Relaxed structures from a DFT study of the etch step (*Si)GeH2Cl + HCl(g) → *SiH + GeH2Cl2(g) (HCl breaking the last Ge-Si back bond) on Si(111), with one H on each top Si atom

They can include metastable forms, forms that only their symmetry keeps from distorting, and reference structures, such as a clean host or a free molecule. Many lattices were held, and may come from another functional. Learned potentials proposed many of the starting structures, and made any amorphous part.

A slab (1 Cl, 1 Ge, 19 H and 54 Si atoms), relaxed in r2SCAN+rVV10 with the first 27 atoms held:
75
Lattice="11.531 0 0 -5.7655 9.9861 0 0 0 25" pbc="T T F"
H 1.922 1.11 6
H 5.765 1.11 6
H 9.609 1.11 6
H 0 4.438 6
H 3.844 4.438 6
H 7.687 4.438 6
H -1.922 7.767 6
H 1.922 7.767 6
H 5.766 7.767 6
Si 1.922 1.11 7.496
Si 5.765 1.11 7.496
Si 9.609 1.11 7.496
Si 0 4.438 7.496
Si 3.844 4.438 7.496
Si 7.687 4.438 7.496
Si -1.922 7.767 7.496
Si 1.922 7.767 7.496
Si 5.766 7.767 7.496
Si 0 0 8.28
Si 3.844 0 8.28
Si 7.687 0 8.28
Si -1.922 3.329 8.28
Si 1.922 3.329 8.28
Si 5.766 3.329 8.28
Si -3.844 6.657 8.28
Si 0 6.657 8.28
Si 3.844 6.657 8.28
Si 0 0.001 10.628
Si 3.845 0.001 10.628
Si 7.688 0 10.628
Si -1.92 3.327 10.628
Si 1.921 3.328 10.631
Si 5.765 3.326 10.628
Si -3.841 6.658 10.622
Si 0.002 6.658 10.627
Si 3.841 6.658 10.629
Si 0.001 2.218 11.42
Si 3.842 2.218 11.419
Si 7.689 2.219 11.414
Si -1.921 5.548 11.404
Si 1.922 5.547 11.421
Si 5.769 5.549 11.401
Si -3.843 8.876 11.405
Si 0.001 8.876 11.413
Si 3.845 8.877 11.415
Si -1.919 5.551 13.749
Si 5.774 5.552 13.747
Si 0.001 2.219 13.773
Si 3.841 2.21 13.774
Si 7.69 2.217 13.765
Si 1.913 5.549 13.776
Si -3.841 8.877 13.751
Si 0 8.875 13.763
Si 3.845 8.877 13.766
Si 1.918 1.099 14.534
Si 5.77 1.106 14.529
Si 9.611 1.108 14.531
Si -0.011 4.438 14.534
Si 3.85 4.44 14.505
Si 7.694 4.44 14.515
Si -1.923 7.765 14.519
Si 1.923 7.77 14.53
Si 5.772 7.769 14.517
H 1.917 1.06 16.025
H 5.774 1.098 16.024
H 9.606 1.108 16.025
H -0.049 4.458 16.024
H 7.698 4.451 16.01
H -1.928 7.761 16.014
H 1.919 7.775 16.025
H 5.783 7.766 16.012
Ge 4.034 4.533 16.878
H 5.247 3.768 17.428
H 4.03 5.966 17.431
Cl 2.297 3.571 17.781

A slab (1 Cl, 1 Ge, 19 H and 54 Si atoms), relaxed in r2SCAN+rVV10 with the first 27 atoms held:
75
Lattice="11.531 0 0 -5.7655 9.9861 0 0 0 25" pbc="T T F"
H 1.922 1.11 6
H 5.765 1.11 6
H 9.609 1.11 6
H 0 4.438 6
H 3.844 4.438 6
H 7.687 4.438 6
H -1.922 7.767 6
H 1.922 7.767 6
H 5.766 7.767 6
Si 1.922 1.11 7.496
Si 5.765 1.11 7.496
Si 9.609 1.11 7.496
Si 0 4.438 7.496
Si 3.844 4.438 7.496
Si 7.687 4.438 7.496
Si -1.922 7.767 7.496
Si 1.922 7.767 7.496
Si 5.766 7.767 7.496
Si 0 0 8.28
Si 3.844 0 8.28
Si 7.687 0 8.28
Si -1.922 3.329 8.28
Si 1.922 3.329 8.28
Si 5.766 3.329 8.28
Si -3.844 6.657 8.28
Si 0 6.657 8.28
Si 3.844 6.657 8.28
Si 7.69 -0.001 10.628
Si 11.53 0 10.628
Si -1.921 3.328 10.628
Si 1.921 3.331 10.629
Si 5.769 3.331 10.629
Si -3.843 6.657 10.627
Si 0.001 6.655 10.627
Si 3.844 6.658 10.631
Si -1.921 9.984 10.621
Si 0.001 2.218 11.415
Si 3.845 2.217 11.402
Si 7.689 2.218 11.415
Si -1.921 5.547 11.413
Si 1.924 5.549 11.422
Si 5.767 5.55 11.419
Si -3.842 8.877 11.404
Si 0 8.876 11.404
Si 3.845 8.876 11.421
Si 3.845 2.21 13.748
Si -3.841 8.874 13.749
Si -0.001 8.873 13.749
Si 0.001 2.217 13.766
Si 7.691 2.218 13.765
Si -1.92 5.549 13.763
Si 1.916 5.554 13.778
Si 5.773 5.555 13.773
Si 3.845 8.875 13.774
Si 1.924 1.103 14.517
Si 5.768 1.103 14.515
Si 9.611 1.108 14.531
Si -0.002 4.435 14.531
Si 3.846 4.432 14.506
Si 7.693 4.436 14.529
Si -1.921 7.769 14.519
Si 1.916 7.777 14.534
Si 5.774 7.776 14.534
H 1.932 1.093 16.012
H 5.76 1.093 16.011
H 9.61 1.113 16.025
H -0.009 4.435 16.026
H 7.702 4.438 16.024
H -1.921 7.776 16.013
H 1.878 7.801 16.024
H 5.812 7.797 16.024
Ge 3.885 4.235 16.879
H 5.174 3.59 17.408
H 2.665 3.505 17.462
Cl 3.834 6.225 17.772

A slab (1 Cl, 1 Ge, 19 H and 54 Si atoms), relaxed in r2SCAN+rVV10 with the first 27 atoms held:
75
Lattice="11.531 0 0 -5.7655 9.9861 0 0 0 25" pbc="T T F"
H 1.922 1.11 6
H 5.765 1.11 6
H 9.609 1.11 6
H 0 4.438 6
H 3.844 4.438 6
H 7.687 4.438 6
H -1.922 7.767 6
H 1.922 7.767 6
H 5.766 7.767 6
Si 1.922 1.11 7.496
Si 5.765 1.11 7.496
Si 9.609 1.11 7.496
Si 0 4.438 7.496
Si 3.844 4.438 7.496
Si 7.687 4.438 7.496
Si -1.922 7.767 7.496
Si 1.922 7.767 7.496
Si 5.766 7.767 7.496
Si 0 0 8.28
Si 3.844 0 8.28
Si 7.687 0 8.28
Si -1.922 3.329 8.28
Si 1.922 3.329 8.28
Si 5.766 3.329 8.28
Si -3.844 6.657 8.28
Si 0 6.657 8.28
Si 3.844 6.657 8.28
Si 0.001 0 10.626
Si 3.844 0.006 10.631
Si 7.688 0 10.627
Si -1.921 3.329 10.627
Si 1.925 3.327 10.631
Si 5.764 3.327 10.63
Si -3.838 6.658 10.625
Si 0 6.659 10.626
Si 3.844 6.658 10.627
Si 0.001 2.219 11.411
Si 3.844 2.222 11.436
Si 7.689 2.219 11.411
Si -1.919 5.547 11.414
Si 1.922 5.548 11.409
Si 5.771 5.549 11.402
Si -3.842 8.876 11.409
Si 0 8.878 11.412
Si 3.845 8.877 11.411
Si 5.773 5.55 13.747
Si 0.001 2.215 13.759
Si 3.843 2.21 13.799
Si 7.688 2.216 13.759
Si -1.918 5.547 13.764
Si 1.919 5.551 13.759
Si -3.842 8.874 13.756
Si -0.002 8.877 13.761
Si 3.844 8.879 13.76
Si 1.91 1.098 14.537
Si 5.777 1.104 14.54
Si 9.61 1.111 14.524
Si 0.003 4.432 14.526
Si 3.849 4.448 14.514
Si 7.69 4.434 14.52
Si -1.921 7.766 14.525
Si 1.922 7.77 14.519
Si 5.766 7.766 14.516
H 1.87 1.067 16.026
H 5.804 1.09 16.032
H 9.61 1.11 16.019
H 0.01 4.431 16.021
H 7.688 4.433 16.015
H -1.923 7.768 16.019
H 1.923 7.774 16.014
H 5.762 7.758 16.013
Ge 3.941 4.652 16.897
H 5.314 5.12 17.404
H 2.84 5.553 17.478
Cl 3.634 2.708 17.834

A slab (1 Cl, 1 Ge, 19 H and 54 Si atoms), relaxed in r2SCAN+rVV10 with the first 27 atoms held:
75
Lattice="11.531 0 0 -5.7655 9.9861 0 0 0 27.5" pbc="T T F"
H 1.922 1.11 6
H 5.765 1.11 6
H 9.609 1.11 6
H 0 4.438 6
H 3.844 4.438 6
H 7.687 4.438 6
H -1.922 7.767 6
H 1.922 7.767 6
H 5.766 7.767 6
Si 1.922 1.11 7.496
Si 5.765 1.11 7.496
Si 9.609 1.11 7.496
Si 0 4.438 7.496
Si 3.844 4.438 7.496
Si 7.687 4.438 7.496
Si -1.922 7.767 7.496
Si 1.922 7.767 7.496
Si 5.766 7.767 7.496
Si 0 0 8.28
Si 3.844 0 8.28
Si 7.687 0 8.28
Si -1.922 3.329 8.28
Si 1.922 3.329 8.28
Si 5.766 3.329 8.28
Si -3.844 6.657 8.28
Si 0 6.657 8.28
Si 3.844 6.657 8.28
Si 0 0.002 10.627
Si 3.846 0.001 10.627
Si 7.688 0 10.628
Si -1.92 3.327 10.628
Si 1.922 3.328 10.631
Si 5.766 3.326 10.629
Si -3.841 6.658 10.622
Si 0.003 6.657 10.628
Si 3.842 6.658 10.629
Si 0.002 2.219 11.419
Si 3.844 2.218 11.42
Si 7.689 2.218 11.415
Si -1.921 5.547 11.405
Si 1.924 5.546 11.422
Si 5.77 5.548 11.401
Si -3.842 8.875 11.404
Si 0.002 8.876 11.413
Si 3.845 8.877 11.414
Si 5.775 5.55 13.746
Si -3.839 8.875 13.75
Si 0.003 2.218 13.772
Si 3.843 2.209 13.777
Si 7.689 2.216 13.766
Si -1.919 5.547 13.75
Si 1.917 5.548 13.779
Si 0.001 8.874 13.763
Si 3.845 8.876 13.765
Si 1.919 1.097 14.534
Si 5.771 1.104 14.531
Si 9.612 1.109 14.528
Si -0.009 4.437 14.534
Si 3.854 4.439 14.509
Si 7.694 4.438 14.517
Si -1.922 7.763 14.519
Si 1.924 7.769 14.531
Si 5.772 7.768 14.516
H 1.917 1.057 16.024
H 5.776 1.096 16.026
H 9.608 1.108 16.023
H 7.696 4.449 16.013
H -0.048 4.455 16.024
H -1.927 7.761 16.014
H 1.921 7.775 16.026
H 5.782 7.766 16.011
Ge 4.041 4.522 16.88
H 5.246 3.749 17.418
H 4.043 5.943 17.445
Cl 2.307 3.559 17.775

A slab (2 Cl, 1 Ge, 20 H and 54 Si atoms), relaxed in r2SCAN+rVV10 with the first 27 atoms held:
77
Lattice="11.531 0 0 -5.7655 9.9861 0 0 0 27.5" pbc="T T F"
H 1.922 1.11 6
H 5.765 1.11 6
H 9.609 1.11 6
H 0 4.438 6
H 3.844 4.438 6
H 7.687 4.438 6
H -1.922 7.767 6
H 1.922 7.767 6
H 5.766 7.767 6
Si 1.922 1.11 7.496
Si 5.765 1.11 7.496
Si 9.609 1.11 7.496
Si 0 4.438 7.496
Si 3.844 4.438 7.496
Si 7.687 4.438 7.496
Si -1.922 7.767 7.496
Si 1.922 7.767 7.496
Si 5.766 7.767 7.496
Si 0 0 8.28
Si 3.844 0 8.28
Si 7.687 0 8.28
Si -1.922 3.329 8.28
Si 1.922 3.329 8.28
Si 5.766 3.329 8.28
Si -3.844 6.657 8.28
Si 0 6.657 8.28
Si 3.844 6.657 8.28
Si 0.001 0 10.623
Si 3.846 0.001 10.629
Si 7.687 0 10.629
Si -1.921 3.327 10.628
Si 1.922 3.329 10.631
Si 5.766 3.326 10.63
Si -3.841 6.658 10.622
Si 0.001 6.659 10.629
Si 3.841 6.657 10.629
Si 0.001 2.216 11.412
Si 3.843 2.219 11.423
Si 7.689 2.218 11.419
Si -1.921 5.548 11.407
Si 1.921 5.547 11.422
Si 5.769 5.549 11.401
Si -3.843 8.876 11.404
Si 0.001 8.877 11.417
Si 3.846 8.877 11.41
Si 5.777 5.551 13.748
Si -3.838 8.872 13.749
Si 0.003 2.216 13.76
Si 3.843 2.207 13.78
Si 7.691 2.216 13.771
Si -1.921 5.55 13.754
Si 1.907 5.555 13.779
Si 0 8.875 13.769
Si 3.845 8.877 13.757
Si 1.915 1.095 14.529
Si 5.772 1.105 14.537
Si 9.616 1.106 14.526
Si -0.013 4.43 14.528
Si 3.845 4.443 14.497
Si 7.695 4.438 14.522
Si -1.922 7.764 14.528
Si 1.928 7.776 14.534
Si 5.77 7.77 14.514
H 1.907 1.058 16.02
H 5.774 1.099 16.032
H 9.625 1.103 16.021
H -0.056 4.418 16.016
H 7.698 4.45 16.017
H -1.936 7.763 16.022
H 1.942 7.794 16.026
H 5.779 7.766 16.01
Ge 4.019 4.583 16.864
H 3.897 6.001 17.422
H 5.247 3.89 17.454
Cl 2.33 3.521 17.79
H 1.011 5.359 18.165
Cl 0.322 6.448 18.288

A slab (2 Cl, 1 Ge, 20 H and 54 Si atoms), relaxed in r2SCAN+rVV10 with the first 27 atoms held:
77
Lattice="11.531 0 0 -5.7655 9.9861 0 0 0 27.5" pbc="T T F"
H 1.922 1.11 6
H 5.765 1.11 6
H 9.609 1.11 6
H 0 4.438 6
H 3.844 4.438 6
H 7.687 4.438 6
H -1.922 7.767 6
H 1.922 7.767 6
H 5.766 7.767 6
Si 1.922 1.11 7.496
Si 5.765 1.11 7.496
Si 9.609 1.11 7.496
Si 0 4.438 7.496
Si 3.844 4.438 7.496
Si 7.687 4.438 7.496
Si -1.922 7.767 7.496
Si 1.922 7.767 7.496
Si 5.766 7.767 7.496
Si 0 0 8.28
Si 3.844 0 8.28
Si 7.687 0 8.28
Si -1.922 3.329 8.28
Si 1.922 3.329 8.28
Si 5.766 3.329 8.28
Si -3.844 6.657 8.28
Si 0 6.657 8.28
Si 3.844 6.657 8.28
Si 0 0.001 10.626
Si 3.843 -0.001 10.629
Si 7.688 0 10.628
Si -1.921 3.329 10.626
Si 1.922 3.326 10.63
Si 5.766 3.327 10.63
Si -3.844 6.659 10.625
Si 0.001 6.656 10.627
Si 3.844 6.658 10.629
Si 0 2.219 11.414
Si 3.845 2.218 11.422
Si 7.69 2.219 11.412
Si -1.924 5.548 11.407
Si 1.923 5.546 11.415
Si 5.767 5.547 11.411
Si -3.845 8.876 11.412
Si 0.001 8.875 11.41
Si 3.845 8.877 11.414
Si -0.001 2.222 13.764
Si 3.844 2.215 13.779
Si 7.694 2.219 13.761
Si 1.917 5.548 13.767
Si 5.768 5.55 13.761
Si -1.924 5.551 13.753
Si -3.844 8.875 13.761
Si 0 8.871 13.759
Si 3.844 8.877 13.764
Si 1.916 1.105 14.527
Si 5.777 1.102 14.518
Si 9.613 1.109 14.527
Si -0.009 4.441 14.523
Si 3.845 4.443 14.518
Si 7.691 4.439 14.52
Si -1.923 7.767 14.524
Si 1.923 7.767 14.526
Si 5.765 7.767 14.525
H 1.901 1.087 16.02
H 5.804 1.089 16.013
H 9.613 1.109 16.022
H 7.701 4.444 16.016
H -0.033 4.452 16.014
H 3.854 4.462 16.015
H -1.921 7.765 16.019
H 1.92 7.772 16.021
H 5.766 7.761 16.021
H 3.997 2 17.248
Cl 1.602 3.443 18.269
Ge 3.619 2.756 18.509
H 4.481 3.949 18.879
Cl 3.642 1.38 20.147

A slab (2 Cl, 1 Ge, 20 H and 54 Si atoms), relaxed in r2SCAN+rVV10 with the first 27 atoms held:
77
Lattice="11.531 0 0 -5.7655 9.9861 0 0 0 27.5" pbc="T T F"
H 1.922 1.11 6
H 5.765 1.11 6
H 9.609 1.11 6
H 0 4.438 6
H 3.844 4.438 6
H 7.687 4.438 6
H -1.922 7.767 6
H 1.922 7.767 6
H 5.766 7.767 6
Si 1.922 1.11 7.496
Si 5.765 1.11 7.496
Si 9.609 1.11 7.496
Si 0 4.438 7.496
Si 3.844 4.438 7.496
Si 7.687 4.438 7.496
Si -1.922 7.767 7.496
Si 1.922 7.767 7.496
Si 5.766 7.767 7.496
Si 0 0 8.28
Si 3.844 0 8.28
Si 7.687 0 8.28
Si -1.922 3.329 8.28
Si 1.922 3.329 8.28
Si 5.766 3.329 8.28
Si -3.844 6.657 8.28
Si 0 6.657 8.28
Si 3.844 6.657 8.28
Si 0.002 -0.001 10.627
Si 7.689 0 10.628
Si -1.922 3.329 10.626
Si 1.924 3.325 10.628
Si 5.766 3.327 10.631
Si -0.001 6.659 10.623
Si 3.847 6.657 10.629
Si 7.686 6.657 10.629
Si -1.923 9.985 10.628
Si 0 2.219 11.411
Si 3.846 2.216 11.421
Si 7.69 2.219 11.415
Si -1.92 5.548 11.406
Si 1.922 5.548 11.401
Si 5.766 5.545 11.424
Si -3.843 8.875 11.417
Si 0.001 8.876 11.409
Si 3.846 8.876 11.414
Si 1.916 5.55 13.748
Si 0.001 2.217 13.76
Si 3.846 2.201 13.777
Si 7.691 2.22 13.764
Si -1.921 5.553 13.752
Si 5.778 5.55 13.783
Si -3.84 8.875 13.769
Si -0.001 8.875 13.756
Si 3.845 8.877 13.766
Si 1.914 1.106 14.535
Si 5.78 1.1 14.531
Si 9.611 1.11 14.527
Si -0.003 4.437 14.516
Si 3.842 4.433 14.5
Si 7.705 4.436 14.533
Si -1.917 7.765 14.529
Si 1.921 7.768 14.52
Si 5.767 7.772 14.536
H 1.896 1.107 16.027
H 5.806 1.072 16.019
H 9.614 1.111 16.022
H -0.002 4.446 16.012
H 7.741 4.447 16.024
H -1.912 7.754 16.023
H 1.913 7.762 16.015
H 5.765 7.776 16.031
Ge 3.613 4.48 16.868
H 2.466 3.614 17.39
H 3.539 5.878 17.484
Cl 5.392 3.593 17.808
H 4.486 1.519 18.2
Cl 3.892 0.375 18.324

A slab (2 Cl, 1 Ge, 20 H and 54 Si atoms), relaxed in r2SCAN+rVV10 with the first 27 atoms held:
77
Lattice="11.531 0 0 -5.7655 9.9861 0 0 0 27.5" pbc="T T F"
H 1.922 1.11 6
H 5.765 1.11 6
H 9.609 1.11 6
H 0 4.438 6
H 3.844 4.438 6
H 7.687 4.438 6
H -1.922 7.767 6
H 1.922 7.767 6
H 5.766 7.767 6
Si 1.922 1.11 7.496
Si 5.765 1.11 7.496
Si 9.609 1.11 7.496
Si 0 4.438 7.496
Si 3.844 4.438 7.496
Si 7.687 4.438 7.496
Si -1.922 7.767 7.496
Si 1.922 7.767 7.496
Si 5.766 7.767 7.496
Si 0 0 8.28
Si 3.844 0 8.28
Si 7.687 0 8.28
Si -1.922 3.329 8.28
Si 1.922 3.329 8.28
Si 5.766 3.329 8.28
Si -3.844 6.657 8.28
Si 0 6.657 8.28
Si 3.844 6.657 8.28
Si 7.69 -0.001 10.628
Si -1.921 3.33 10.626
Si 1.921 3.33 10.629
Si 5.767 3.331 10.629
Si 0.002 6.654 10.629
Si 3.844 6.657 10.631
Si 7.687 6.656 10.629
Si -1.923 9.983 10.622
Si 5.764 9.985 10.627
Si -0.001 2.218 11.412
Si 3.845 2.215 11.402
Si 7.69 2.219 11.41
Si -1.922 5.547 11.415
Si 1.925 5.547 11.423
Si 5.765 5.549 11.425
Si -3.843 8.876 11.407
Si 0 8.875 11.403
Si 3.845 8.875 11.42
Si 0 8.866 13.749
Si -0.001 2.219 13.761
Si 3.839 2.212 13.751
Si 7.699 2.224 13.76
Si -1.92 5.549 13.766
Si 1.919 5.549 13.78
Si 5.771 5.554 13.783
Si -3.842 8.875 13.753
Si 3.846 8.873 13.774
Si 1.917 1.105 14.519
Si 5.774 1.105 14.489
Si 9.613 1.106 14.529
Si -0.002 4.434 14.533
Si 3.846 4.429 14.52
Si 7.693 4.438 14.536
Si -1.923 7.769 14.525
Si 1.919 7.772 14.537
Si 5.775 7.777 14.539
H 1.916 1.105 16.012
H 5.806 1.107 15.991
H 9.61 1.116 16.024
H -0.01 4.431 16.028
H 7.702 4.429 16.031
H -1.918 7.776 16.019
H 1.882 7.796 16.027
H 5.809 7.804 16.028
Ge 3.842 4.217 16.892
H 4.713 0.526 17.343
H 5.083 3.504 17.432
H 2.578 3.557 17.441
Cl 3.891 6.202 17.776
Cl 3.875 0.312 18.294

A slab (2 Cl, 1 Ge, 20 H and 54 Si atoms), relaxed in r2SCAN+rVV10 with the first 27 atoms held:
77
Lattice="11.531 0 0 -5.7655 9.9861 0 0 0 27.5" pbc="T T F"
H 1.922 1.11 6
H 5.765 1.11 6
H 9.609 1.11 6
H 0 4.438 6
H 3.844 4.438 6
H 7.687 4.438 6
H -1.922 7.767 6
H 1.922 7.767 6
H 5.766 7.767 6
Si 1.922 1.11 7.496
Si 5.765 1.11 7.496
Si 9.609 1.11 7.496
Si 0 4.438 7.496
Si 3.844 4.438 7.496
Si 7.687 4.438 7.496
Si -1.922 7.767 7.496
Si 1.922 7.767 7.496
Si 5.766 7.767 7.496
Si 0 0 8.28
Si 3.844 0 8.28
Si 7.687 0 8.28
Si -1.922 3.329 8.28
Si 1.922 3.329 8.28
Si 5.766 3.329 8.28
Si -3.844 6.657 8.28
Si 0 6.657 8.28
Si 3.844 6.657 8.28
Si 0.001 0 10.624
Si 3.846 0.002 10.629
Si 7.688 0 10.628
Si -1.921 3.327 10.628
Si 1.922 3.329 10.63
Si 5.766 3.327 10.63
Si -3.84 6.658 10.623
Si 0.001 6.659 10.629
Si 3.842 6.658 10.629
Si 0.001 2.217 11.413
Si 3.843 2.22 11.423
Si 7.689 2.219 11.417
Si -1.922 5.547 11.408
Si 1.921 5.547 11.421
Si 5.769 5.549 11.403
Si -3.842 8.875 11.405
Si 0.002 8.878 11.416
Si 3.846 8.877 11.411
Si 0.002 2.215 13.762
Si 3.843 2.205 13.781
Si 7.69 2.218 13.768
Si -1.92 5.549 13.755
Si 1.909 5.553 13.777
Si 5.777 5.553 13.752
Si -3.836 8.872 13.751
Si 0.001 8.874 13.768
Si 3.845 8.877 13.76
Si 1.915 1.095 14.531
Si 5.773 1.104 14.537
Si 9.614 1.108 14.526
Si -0.011 4.43 14.53
Si 3.846 4.441 14.499
Si 7.695 4.439 14.523
Si -1.92 7.763 14.526
Si 1.927 7.774 14.535
Si 5.771 7.771 14.517
H 1.908 1.059 16.022
H 5.776 1.1 16.032
H 9.615 1.109 16.021
H -0.051 4.427 16.018
H 7.702 4.449 16.019
H -1.926 7.76 16.02
H 1.934 7.786 16.027
H 5.779 7.769 16.013
Ge 4.012 4.579 16.87
H 3.876 5.998 17.424
H 5.241 3.896 17.469
Cl 2.329 3.509 17.797
H 1.015 5.328 18.202
Cl 0.317 6.411 18.333

A free molecule (2 Cl, 1 Ge and 2 H atoms), relaxed in r2SCAN+rVV10:
5
pbc="F F F"
Ge 0.167 -0.007 0.079
H 1.421 0.443 -0.647
H 0.345 -0.51 1.5
Cl -0.74 -1.57 -1.064
Cl -1.194 1.644 0.132
